Relaxed structures: R-3c Al2O3(01-12) on Pca21 ZrO2(110)

3 cells of Al2O3(01-12) on 2 of ZrO2(110), with [01-1-1] along [001]; the film is strained by +2.6% and −0.6% in the plane and −0.5% along its normal. The learned potential PET-MAD placed the film on the substrate, for up to three pairs of terminations. DFT then relaxed up to 6 Å on each side of the interface, with the rest of the substrate held and the rest of the film rigid, and the same atoms of each slab alone.

The interface (60 Al, 170 O and 40 Zr atoms), relaxed in r2SCAN+rVV10:
270
Lattice="5.0854 0 0 0 14.6202 0 0 0 48" pbc="T T F"
O 3.441 0.464 6.904
O 1.215 3.359 6.872
O 3.441 7.774 6.904
O 1.215 10.669 6.872
O 3.852 3.262 7.079
O 3.852 10.572 7.079
Zr 0.037 4.946 7.32
Zr 0.037 12.256 7.32
Zr 5.019 1.582 7.353
O 0.856 6.869 7.414
Zr 5.019 8.892 7.353
O 0.856 14.179 7.414
O 3.312 5.369 8.233
O 3.312 12.679 8.233
Zr 2.553 3.383 8.657
Zr 2.57 7.21 8.669
Zr 2.553 10.693 8.657
Zr 2.57 14.52 8.669
O 1.28 1.692 8.981
O 1.28 9.002 8.981
O 3.845 1.618 9.101
O 0.772 4.556 9.094
O 3.845 8.928 9.101
O 0.772 11.866 9.094
O 3.262 3.972 10.523
O 1.264 6.861 10.474
O 3.262 11.282 10.523
O 1.264 14.171 10.474
O 3.811 6.755 10.638
O 3.811 14.065 10.638
Zr 0.03 1.262 10.789
Zr 0.03 8.573 10.789
Zr 5.068 5.088 10.933
Zr 5.068 12.398 10.933
O 0.712 3.098 11.389
O 0.712 10.408 11.389
O 3.252 1.59 11.84
O 3.252 8.9 11.84
Zr 2.551 6.93 12.352
Zr 2.551 14.24 12.352
Zr 2.551 3.395 12.477
Zr 2.551 10.706 12.477
O 1.272 5.247 12.603
O 1.272 12.557 12.603
O 0.709 0.696 12.698
O 3.814 5.114 12.731
O 0.709 8.007 12.698
O 3.814 12.424 12.731
O 1.272 3.077 14.149
O 1.272 10.387 14.149
O 3.252 0.184 14.181
O 3.252 7.495 14.181
O 3.814 2.944 14.276
O 3.814 10.254 14.276
Zr 0.008 4.796 14.403
Zr 0.008 12.106 14.403
Zr 0.008 1.261 14.528
Zr 0.008 8.571 14.528
O 0.709 6.601 15.04
O 0.709 13.911 15.04
O 3.252 5.098 15.492
O 3.252 12.409 15.492
Zr 2.551 3.129 16.004
Zr 2.551 10.439 16.004
Zr 2.551 6.904 16.129
Zr 2.551 14.214 16.129
O 1.272 1.446 16.255
O 1.272 8.756 16.255
O 3.814 1.312 16.383
O 0.709 4.205 16.351
O 3.814 8.623 16.383
O 0.709 11.515 16.351
O 3.252 3.693 17.834
O 1.272 6.585 17.801
O 3.252 11.003 17.834
O 1.272 13.895 17.801
O 3.814 6.452 17.928
O 3.814 13.762 17.928
Zr 0.008 0.994 18.055
Zr 0.008 8.304 18.055
Zr 0.008 4.769 18.18
Zr 0.008 12.079 18.18
O 0.709 2.799 18.692
O 0.709 10.109 18.692
O 3.232 1.329 19.139
O 3.242 8.564 19.106
Zr 2.542 6.621 19.611
Zr 2.576 10.423 19.699
Zr 2.541 13.995 19.702
Zr 2.501 3.069 19.824
O 1.313 12.269 19.834
O 1.266 4.951 19.944
O 0.772 7.743 19.991
O 3.85 12.175 19.986
O 0.669 0.432 20.058
O 3.811 4.74 20.096
O 3.866 9.933 21.307
O 1.309 10.187 21.395
O 3.351 6.989 21.488
O 3.244 14.57 21.499
O 1.18 2.708 21.583
Zr 0.049 11.819 21.588
O 3.777 2.667 21.764
Zr 0.011 4.487 21.815
Zr 0.106 8.363 21.848
Zr 5.035 0.794 22.015
O 0.837 13.558 22.194
O 0.521 6.449 22.386
O 3.42 12.101 22.601
O 1.661 4.652 23.11
O 1.734 8.406 23.067
Zr 2.684 10.197 23.061
Zr 2.502 6.541 23.208
Zr 2.495 2.897 23.344
Zr 2.345 13.566 23.59
O 4.019 4.54 23.672
O 4.213 9.049 23.69
O 1.177 11.336 23.745
O 1.452 1.074 23.754
O 4.03 14.618 23.903
O 3.3 2.461 25.22
O 3.161 7.109 25.19
O 3.279 12.317 25.224
O 0.831 3.221 25.274
O 0.881 13.208 25.308
O 0.729 7.984 25.42
Al 4.239 4.046 25.472
Al 4.164 8.761 25.471
Al 1.45 11.47 25.549
Al 1.519 1.572 25.618
Al 4.269 13.898 25.583
Al 1.51 6.515 25.951
O 2.64 9.893 25.999
O 0.089 10.403 26.2
O 2.685 0.18 26.257
O 2.641 4.993 26.277
O 0.09 5.491 26.251
O 0.12 0.71 26.352
Al 1.235 8.963 26.92
Al 3.761 11.4 26.896
Al 3.782 1.662 27.004
Al 1.279 3.946 26.99
Al 3.787 6.452 27.022
Al 1.317 13.788 27.035
O 1.99 12.061 27.348
O 2.027 2.322 27.397
O 4.554 3.309 27.364
O 4.44 8.169 27.359
O 4.561 13.056 27.354
O 2.014 7.246 27.481
O 1.165 9.65 28.647
O 3.695 10.598 28.637
O 3.723 0.856 28.7
O 1.181 4.774 28.682
O 3.723 5.719 28.704
O 1.193 14.517 28.708
Al 4.442 8.916 29.032
Al 1.925 11.328 29.041
Al 4.464 13.78 29.045
Al 1.931 1.587 29.076
Al 4.471 4.032 29.052
Al 1.917 6.461 29.113
O 3.044 12.824 29.748
O 0.506 2.543 29.761
O 3.049 3.085 29.765
O 0.493 7.422 29.762
O 3.044 7.957 29.787
O 0.501 12.283 29.751
Al 4.165 1.588 30.451
Al 1.623 4.033 30.452
Al 4.165 6.462 30.451
Al 1.623 8.907 30.452
Al 4.165 11.335 30.451
Al 1.623 13.78 30.452
O 2.367 0.853 30.807
O 4.91 4.769 30.807
O 2.367 5.726 30.807
O 4.91 9.643 30.807
O 2.367 10.599 30.807
O 4.91 14.516 30.807
O 4.072 2.334 32.149
O 1.533 3.288 32.149
O 4.072 7.208 32.149
O 1.533 8.162 32.149
O 4.072 12.081 32.149
O 1.533 13.035 32.149
Al 2.279 1.596 32.505
Al 4.82 4.025 32.505
Al 2.279 6.47 32.505
Al 4.82 8.898 32.505
Al 2.279 11.343 32.505
Al 4.82 13.772 32.505
O 3.397 0.104 33.204
O 0.853 0.644 33.203
O 3.397 4.977 33.204
O 0.853 5.517 33.203
O 3.397 9.851 33.204
O 0.853 10.39 33.203
Al 4.516 1.596 33.906
Al 1.973 4.025 33.905
Al 4.516 6.47 33.906
Al 1.973 8.898 33.905
Al 4.516 11.343 33.906
Al 1.973 13.772 33.905
O 2.718 2.333 34.261
O 0.175 3.289 34.261
O 2.718 7.206 34.261
O 0.175 8.163 34.261
O 2.718 12.079 34.261
O 0.175 13.036 34.261
O 4.426 0.852 35.602
O 1.88 4.771 35.603
O 4.426 5.725 35.602
O 1.88 9.644 35.603
O 4.426 10.598 35.602
O 1.88 14.518 35.603
Al 2.627 1.588 35.959
Al 0.087 4.033 35.958
Al 2.627 6.462 35.959
Al 0.087 8.906 35.958
Al 2.627 11.335 35.959
Al 0.087 13.78 35.958
O 1.204 2.54 36.658
O 3.746 3.08 36.656
O 1.204 7.414 36.658
O 3.746 7.954 36.656
O 1.204 12.287 36.658
O 3.746 12.827 36.656
Al 4.868 1.589 37.354
Al 2.325 4.032 37.354
Al 4.868 6.462 37.354
Al 2.325 8.906 37.354
Al 4.868 11.336 37.354
Al 2.325 13.779 37.354
O 3.069 0.844 37.744
O 0.528 4.778 37.744
O 3.069 5.718 37.744
O 0.528 9.651 37.744
O 3.069 10.591 37.744
O 0.528 14.524 37.744
O 4.814 2.34 39.008
O 2.272 3.281 39.008
O 4.814 7.213 39.008
O 2.272 8.155 39.008
O 4.814 12.086 39.008
O 2.272 13.028 39.008
Al 2.985 1.576 39.468
Al 0.442 4.045 39.467
Al 2.985 6.45 39.468
Al 0.442 8.918 39.467
Al 2.985 11.323 39.468
Al 0.442 13.792 39.467
O 4.107 0.112 40.241
O 1.563 0.634 40.24
O 4.107 4.986 40.241
O 1.563 5.507 40.24
O 4.107 9.859 40.241
O 1.563 10.381 40.24
Al 0.123 1.74 40.724
Al 2.666 3.88 40.724
Al 0.123 6.614 40.724
Al 2.666 8.753 40.724
Al 0.123 11.487 40.724
Al 2.666 13.627 40.724
O 3.543 2.378 41.13
O 1 3.242 41.128
O 3.543 7.252 41.13
O 1 8.116 41.128
O 3.543 12.125 41.13
O 1 12.989 41.128

The strained slab of R-3c Al2O3(01-12) alone (60 Al and 90 O atoms), relaxed in r2SCAN+rVV10:
150
Lattice="5.0854 0 0 0 14.6202 0 0 0 30.24" pbc="T T F"
O 3.244 2.389 7.202
O 0.701 3.252 7.202
O 3.244 7.263 7.203
O 0.701 8.126 7.202
O 3.244 12.137 7.202
O 0.701 12.999 7.202
Al 1.577 1.75 7.604
Al 4.119 3.892 7.604
Al 1.576 6.623 7.604
Al 4.119 8.766 7.604
Al 1.577 11.497 7.604
Al 4.119 13.639 7.604
O 2.678 0.124 8.092
O 0.136 0.645 8.092
O 2.678 4.997 8.093
O 0.135 5.518 8.092
O 2.678 9.871 8.093
O 0.135 10.392 8.092
Al 3.797 1.588 8.859
Al 1.255 4.054 8.859
Al 3.797 6.462 8.859
Al 1.254 8.927 8.859
Al 3.797 11.335 8.859
Al 1.255 13.801 8.859
O 1.967 2.349 9.321
O 4.509 3.294 9.321
O 1.966 7.222 9.321
O 4.509 8.167 9.321
O 1.966 12.095 9.321
O 4.51 13.04 9.321
O 3.714 0.856 10.579
O 1.171 4.787 10.579
O 3.714 5.729 10.579
O 1.17 9.661 10.579
O 3.714 10.602 10.579
O 1.171 14.534 10.579
Al 1.914 1.599 10.978
Al 4.457 4.043 10.978
Al 1.914 6.473 10.978
Al 4.457 8.917 10.978
Al 1.914 11.347 10.978
Al 4.457 13.79 10.978
O 0.495 2.554 11.681
O 3.038 3.089 11.68
O 0.495 7.428 11.68
O 3.038 7.962 11.68
O 0.495 12.301 11.681
O 3.038 12.836 11.68
Al 4.16 1.599 12.359
Al 1.618 4.044 12.36
Al 4.16 6.473 12.359
Al 1.618 8.917 12.36
Al 4.16 11.346 12.359
Al 1.618 13.791 12.36
O 2.362 0.863 12.715
O 4.905 4.78 12.716
O 2.362 5.737 12.715
O 4.905 9.654 12.716
O 2.362 10.61 12.715
O 4.905 14.527 12.716
O 4.067 2.345 14.057
O 1.528 3.299 14.057
O 4.067 7.218 14.057
O 1.528 8.172 14.057
O 4.067 12.092 14.057
O 1.528 13.046 14.057
Al 2.274 1.607 14.413
Al 4.815 4.036 14.413
Al 2.274 6.48 14.413
Al 4.815 8.909 14.413
Al 2.274 11.354 14.413
Al 4.815 13.783 14.413
O 3.392 0.115 15.112
O 0.848 0.654 15.111
O 3.392 4.988 15.112
O 0.848 5.528 15.111
O 3.392 9.861 15.112
O 0.848 10.401 15.111
Al 4.511 1.607 15.814
Al 1.968 4.036 15.813
Al 4.511 6.481 15.814
Al 1.968 8.909 15.813
Al 4.511 11.354 15.814
Al 1.968 13.783 15.813
O 2.713 2.344 16.169
O 0.17 3.3 16.169
O 2.713 7.217 16.169
O 0.17 8.173 16.169
O 2.713 12.09 16.169
O 0.17 13.047 16.169
O 4.421 0.862 17.511
O 1.875 4.782 17.511
O 4.421 5.736 17.511
O 1.875 9.655 17.511
O 4.421 10.609 17.511
O 1.875 14.528 17.511
Al 2.623 1.599 17.867
Al 0.082 4.044 17.867
Al 2.623 6.473 17.867
Al 0.082 8.917 17.867
Al 2.623 11.346 17.867
Al 0.082 13.791 17.867
O 1.2 2.551 18.566
O 3.741 3.091 18.565
O 1.2 7.425 18.566
O 3.741 7.965 18.565
O 1.2 12.298 18.566
O 3.741 12.838 18.565
Al 4.863 1.6 19.262
Al 2.32 4.043 19.262
Al 4.863 6.473 19.262
Al 2.32 8.917 19.262
Al 4.863 11.346 19.262
Al 2.32 13.79 19.262
O 3.064 0.855 19.652
O 0.523 4.788 19.652
O 3.064 5.729 19.652
O 0.523 9.662 19.652
O 3.064 10.602 19.652
O 0.523 14.535 19.652
O 4.809 2.35 20.916
O 2.267 3.292 20.916
O 4.809 7.224 20.916
O 2.267 8.165 20.916
O 4.809 12.097 20.916
O 2.267 13.039 20.916
Al 2.98 1.587 21.377
Al 0.437 4.056 21.376
Al 2.98 6.46 21.377
Al 0.437 8.929 21.376
Al 2.98 11.334 21.377
Al 0.437 13.802 21.376
O 4.102 0.123 22.15
O 1.558 0.645 22.148
O 4.102 4.996 22.15
O 1.558 5.518 22.148
O 4.102 9.87 22.15
O 1.558 10.391 22.148
Al 0.118 1.751 22.632
Al 2.661 3.891 22.632
Al 0.118 6.624 22.632
Al 2.661 8.764 22.632
Al 0.118 11.498 22.632
Al 2.661 13.638 22.632
O 3.538 2.389 23.038
O 0.995 3.253 23.036
O 3.538 7.263 23.038
O 0.995 8.127 23.036
O 3.538 12.136 23.038
O 0.995 13 23.036

The interface (60 Al, 170 O and 40 Zr atoms), relaxed in r2SCAN+rVV10:
270
Lattice="5.0854 0 0 0 14.6202 0 0 0 50.4" pbc="T T F"
O 2.822 5.507 7.657
O 2.822 12.817 7.657
Zr 2.353 3.627 8.424
Zr 2.353 10.938 8.424
O 3.853 1.582 8.527
O 1.371 1.667 8.546
O 3.853 8.893 8.527
O 1.371 8.977 8.546
Zr 2.623 7.285 8.589
Zr 2.623 14.595 8.589
O 0.573 4.38 8.688
O 0.573 11.69 8.688
O 1.244 6.842 10.045
O 1.244 14.152 10.045
O 3.165 4.057 10.128
O 3.165 11.367 10.128
Zr 0.017 1.344 10.163
O 3.82 6.774 10.221
Zr 0.017 8.654 10.163
O 3.82 14.084 10.221
Zr 0.008 5.056 10.483
Zr 0.008 12.366 10.483
O 0.665 3.089 11.007
O 0.665 10.399 11.007
O 3.212 1.618 11.372
O 3.212 8.928 11.372
Zr 2.52 6.98 11.96
Zr 2.52 14.29 11.96
Zr 2.534 3.383 12.089
Zr 2.534 10.694 12.089
O 1.275 5.254 12.197
O 1.275 12.564 12.197
O 0.701 0.701 12.267
O 3.812 5.104 12.312
O 0.701 8.011 12.267
O 3.812 12.414 12.312
O 1.272 3.077 13.729
O 1.272 10.387 13.729
O 3.252 0.184 13.761
O 3.252 7.495 13.761
O 3.814 2.944 13.857
O 3.814 10.254 13.857
Zr 0.008 4.796 13.983
Zr 0.008 12.106 13.983
Zr 0.008 1.261 14.108
Zr 0.008 8.571 14.108
O 0.709 6.601 14.62
O 0.709 13.911 14.62
O 3.252 5.098 15.072
O 3.252 12.409 15.072
Zr 2.551 3.129 15.584
Zr 2.551 10.439 15.584
Zr 2.551 6.904 15.709
Zr 2.551 14.214 15.709
O 1.272 1.446 15.836
O 1.272 8.756 15.836
O 0.709 4.205 15.931
O 0.709 11.515 15.931
O 3.814 1.312 15.963
O 3.814 8.623 15.963
O 3.252 3.693 17.413
O 1.272 6.585 17.381
O 3.252 11.003 17.413
O 1.272 13.895 17.381
O 3.814 6.452 17.509
O 3.814 13.762 17.509
Zr 0.008 0.994 17.635
Zr 0.008 8.304 17.635
Zr 0.008 4.769 17.76
Zr 0.008 12.079 17.76
O 0.709 2.799 18.272
O 0.709 10.109 18.272
O 3.252 1.297 18.724
O 3.252 8.607 18.724
Zr 2.551 6.637 19.236
Zr 2.551 13.947 19.236
Zr 2.551 3.102 19.361
Zr 2.551 10.412 19.361
O 1.272 4.954 19.488
O 1.272 12.264 19.488
O 0.709 0.403 19.583
O 3.814 4.821 19.615
O 0.709 7.713 19.583
O 3.814 12.131 19.615
O 3.266 14.424 21.015
O 3.855 2.66 21.113
O 1.316 2.917 21.095
O 3.266 7.146 21.102
O 1.24 10.095 21.059
Zr 0.052 4.546 21.232
Zr 5.027 0.932 21.322
O 3.738 9.993 21.265
Zr 5.061 11.802 21.287
Zr 5.017 8.262 21.426
O 0.777 13.58 21.793
O 0.753 6.321 21.965
O 3.449 4.804 22.337
O 3.434 12.246 22.696
O 1.231 1.23 22.944
Zr 2.72 2.846 22.937
Zr 2.376 10.16 23.037
O 3.741 0.915 23.087
Zr 2.36 13.953 23.1
Zr 2.525 6.381 23.177
O 1.137 8.443 23.235
O 0.555 11.152 23.222
O 3.614 8.236 23.382
O 1.381 4.358 23.5
O 4.23 3.049 24.257
O 0.876 13.695 24.429
Zr 5.064 0.951 24.651
O 4.067 5.904 24.754
O 2.64 11.14 24.766
Zr 4.51 11.932 24.774
Zr 4.979 7.906 24.854
Zr 0.439 4.379 25.225
O 3.646 14.171 25.211
O 1.454 2.152 25.339
O 1.429 6.478 25.302
O 4.687 9.886 25.49
O 4.616 3.138 26.839
O 4.734 12.465 26.837
O 2.028 3.971 26.916
O 4.763 7.786 26.914
O 2.24 8.659 26.883
O 2.069 13.409 27.008
Al 1.402 2.221 27.124
Al 1.472 7.059 27.137
Al 3.934 9.47 27.144
Al 3.73 14.092 27.05
Al 3.695 4.568 27.441
Al 1.373 11.857 27.414
O 0.177 0.671 27.586
O 2.754 1.164 27.772
O 0.181 5.514 27.798
O 2.8 6.086 27.913
O 2.842 10.892 27.877
O 0.313 10.37 27.97
Al 4.189 2.073 28.514
Al 1.604 14.303 28.527
Al 1.505 4.539 28.644
Al 4.25 7.06 28.599
Al 1.722 9.35 28.586
Al 4.217 11.848 28.65
O 0.869 2.812 28.938
O 3.389 3.761 29.027
O 0.948 7.684 28.994
O 3.502 8.693 29.013
O 3.517 13.555 28.956
O 0.887 12.604 29.052
O 1.721 0.41 30.245
O 4.275 1.342 30.249
O 1.702 5.269 30.305
O 4.274 6.217 30.285
O 1.747 10.141 30.308
O 4.271 11.105 30.332
Al 0.97 2.079 30.647
Al 3.532 14.275 30.635
Al 3.514 4.536 30.681
Al 0.987 6.975 30.679
Al 3.535 9.415 30.68
Al 0.991 11.826 30.697
O 2.392 3.036 31.368
O 4.942 3.574 31.356
O 2.408 7.908 31.381
O 4.95 8.448 31.379
O 2.407 12.8 31.365
O 4.943 13.336 31.388
Al 3.824 2.087 32.061
Al 1.28 4.532 32.062
Al 3.824 6.961 32.061
Al 1.28 9.406 32.062
Al 3.824 11.834 32.061
Al 1.28 14.279 32.062
O 3.079 0.395 32.417
O 0.537 1.352 32.416
O 3.079 5.269 32.417
O 0.537 6.225 32.416
O 3.079 10.142 32.417
O 0.537 11.098 32.416
O 3.917 2.833 33.758
O 1.37 3.787 33.758
O 3.917 7.707 33.758
O 1.37 8.661 33.758
O 3.917 12.58 33.758
O 1.37 13.534 33.758
Al 0.625 2.096 34.114
Al 3.169 4.524 34.114
Al 0.625 6.969 34.114
Al 3.169 9.398 34.114
Al 0.625 11.842 34.114
Al 3.169 14.271 34.114
O 4.592 0.603 34.814
O 2.05 1.143 34.812
O 4.592 5.476 34.814
O 2.05 6.016 34.812
O 4.592 10.35 34.814
O 2.05 10.89 34.812
Al 3.472 2.096 35.515
Al 0.93 4.524 35.514
Al 3.472 6.969 35.515
Al 0.93 9.398 35.514
Al 3.472 11.843 35.515
Al 0.93 14.271 35.514
O 0.186 2.832 35.871
O 2.729 3.788 35.87
O 0.186 7.705 35.871
O 2.729 8.662 35.87
O 0.186 12.579 35.871
O 2.729 13.535 35.87
O 1.024 0.397 37.212
O 3.563 1.351 37.212
O 1.024 5.27 37.212
O 3.563 6.224 37.212
O 1.024 10.144 37.212
O 3.563 11.098 37.212
Al 0.276 2.087 37.568
Al 2.817 4.532 37.568
Al 0.276 6.961 37.568
Al 2.817 9.406 37.568
Al 0.276 11.834 37.568
Al 2.817 14.279 37.568
O 1.699 3.04 38.267
O 4.243 3.58 38.266
O 1.699 7.913 38.267
O 4.243 8.453 38.266
O 1.699 12.786 38.267
O 4.243 13.326 38.266
Al 3.121 2.088 38.964
Al 0.578 4.532 38.964
Al 3.121 6.962 38.964
Al 0.578 9.405 38.964
Al 3.121 11.835 38.964
Al 0.578 14.278 38.964
O 2.376 0.403 39.354
O 4.92 1.344 39.353
O 2.376 5.277 39.354
O 4.92 6.217 39.353
O 2.376 10.15 39.354
O 4.92 11.09 39.353
O 3.175 2.839 40.618
O 0.631 3.781 40.618
O 3.175 7.712 40.618
O 0.631 8.654 40.618
O 3.175 12.586 40.618
O 0.631 13.527 40.618
Al 5.004 2.075 41.078
Al 2.462 4.544 41.077
Al 5.004 6.949 41.078
Al 2.462 9.418 41.077
Al 5.004 11.822 41.078
Al 2.462 14.291 41.077
O 1.34 1.133 41.85
O 1.34 6.006 41.85
O 1.34 10.88 41.85
O 3.882 0.611 41.851
O 3.882 5.485 41.851
O 3.882 10.358 41.851
Al 2.781 2.24 42.334
Al 0.237 4.379 42.334
Al 2.781 7.113 42.334
Al 0.237 9.253 42.334
Al 2.781 11.986 42.334
Al 0.237 14.126 42.334
O 4.446 2.877 42.74
O 1.903 3.742 42.738
O 4.446 7.751 42.74
O 1.903 8.615 42.738
O 4.446 12.624 42.74
O 1.903 13.488 42.738
